Relaxed structures: Cd0.25Mg0.75S0.875Se0.125/ZnS0.5625Se0.4375 on GaAs(001)

Each layer is strained to the substrate's lattice, and an alloy is one quasirandom cell.

Bulk Cd0.25Mg0.75S0.875Se0.125, strained in its (001) plane (4 Cd, 12 Mg, 14 S and 2 Se atoms), relaxed in r2SCAN+rVV10:
32
Lattice="7.9917 0 0 0 7.9917 0 0 0 11.7004" pbc="T T T"
Cd 0.018 0.01 0.698
Mg 3.995 0.001 0.693
Mg 0 3.995 0.747
Mg 3.994 3.994 0.741
S 5.99 3.912 2.121
S 2.066 0.024 2.195
S 5.938 0.071 2.153
S 1.998 3.978 2.164
Mg 1.995 5.993 3.546
Mg 2 2.002 3.644
Mg 5.939 2.002 3.643
Cd 6.018 5.976 3.573
S 7.963 2.022 4.996
S 0.074 5.987 5.036
S 3.982 2.006 5.115
Se 3.948 5.972 5.166
Cd 7.944 0.019 6.542
Mg 4.055 0.062 6.599
Cd 0.01 3.994 6.6
Mg 3.998 3.916 6.651
Se 2.037 0.017 8.123
S 5.954 0.013 8.12
S 2.05 3.979 8.114
S 5.953 3.981 8.105
Mg 5.99 2.001 9.55
Mg 5.975 5.986 9.515
Mg 2.003 2.059 9.608
Mg 2.01 5.932 9.57
S 7.981 2.081 10.944
S 7.976 5.924 10.939
S 4.007 2.012 10.998
S 4.007 5.98 10.998

A superlattice of the two layers (6 Cd, 18 Mg, 36 S, 12 Se and 24 Zn atoms), relaxed in r2SCAN:
96
Lattice="7.9917 0 0 0 7.9917 0 0 0 33.4178" pbc="T T T"
Cd 0.017 0.027 0.697
Mg 3.984 0.07 0.733
Mg 0.029 3.972 0.733
Mg 3.966 3.93 0.764
S 6.002 3.902 2.101
S 2.054 0.032 2.231
S 5.942 0.091 2.17
S 1.989 3.969 2.2
Mg 1.971 5.991 3.577
Cd 6.003 5.971 3.567
Mg 2.018 2.007 3.679
Mg 5.973 2.022 3.657
S 7.981 2.02 5.032
S 4.01 2.018 5.13
S 0.05 5.983 5.058
Se 3.941 5.977 5.178
Cd 7.947 0.013 6.579
Mg 4.061 0.074 6.606
Cd 0.008 3.996 6.636
Mg 3.999 3.924 6.664
Se 2.053 0.01 8.149
S 5.944 0.01 8.146
S 2.061 3.989 8.138
S 5.94 3.991 8.131
Mg 5.964 5.989 9.549
Mg 5.971 2.008 9.559
Mg 2.019 2.067 9.617
Mg 2.021 5.928 9.612
S 7.979 2.077 10.936
S 4.006 2.009 11.028
S 7.972 5.924 10.954
S 4.009 5.986 11.04
Cd 0.012 0.017 12.412
Mg 3.987 0.007 12.438
Mg 7.98 3.985 12.441
Mg 4.001 3.992 12.461
S 2.049 0.017 13.93
S 5.943 0.078 13.887
S 6.001 3.916 13.853
S 1.983 3.985 13.856
Mg 2.008 2.026 15.338
Mg 1.929 5.973 15.271
Cd 6.05 5.986 15.319
Mg 5.981 2.006 15.379
S 0.015 2.012 16.757
S 3.979 2.019 16.792
S 0.073 5.979 16.839
Se 3.923 5.973 16.833
Zn 0.068 0.029 18.044
Zn 3.926 0.071 18.112
Zn 0.011 3.961 18.1
Zn 3.988 3.927 18.177
S 1.974 0.028 19.411
Se 6.016 0.014 19.405
S 1.973 3.964 19.41
S 6.02 3.965 19.41
Zn 1.94 5.987 20.638
Zn 1.977 2.001 20.714
Zn 6.06 5.925 20.716
Zn 6.011 2.047 20.781
S 0.026 2.003 22.028
S 3.966 2.006 22
S 0.033 5.98 22.009
Se 3.969 5.983 22.017
Zn 3.925 0.073 23.339
Zn 0.069 3.992 23.297
Zn 0.062 7.987 23.282
Zn 3.92 3.92 23.356
Se 6.009 0.019 24.65
S 1.975 0.017 24.657
S 1.975 3.972 24.663
Se 6.01 3.972 24.66
Zn 1.99 5.986 25.908
Zn 1.931 2 25.973
Zn 5.995 5.997 26.03
Zn 6.069 1.991 26.097
S 0.04 2.002 27.38
Se 3.964 1.998 27.372
Se 0.034 5.986 27.383
Se 3.958 5.988 27.375
Zn 0.074 0.068 28.711
Zn 0.02 3.924 28.743
Zn 3.918 0 28.78
Zn 3.981 3.99 28.794
S 6.009 3.976 30.028
S 1.974 0.015 30.092
Se 6.014 0.014 30.065
S 1.986 3.98 30.052
Zn 1.932 5.976 31.319
Zn 2.01 2.017 31.366
Zn 5.981 2.071 31.414
Zn 6.066 5.915 31.36
S 0.018 2.077 32.631
S 3.978 2.015 32.678
S 0.015 5.921 32.676
Se 3.986 5.98 32.69
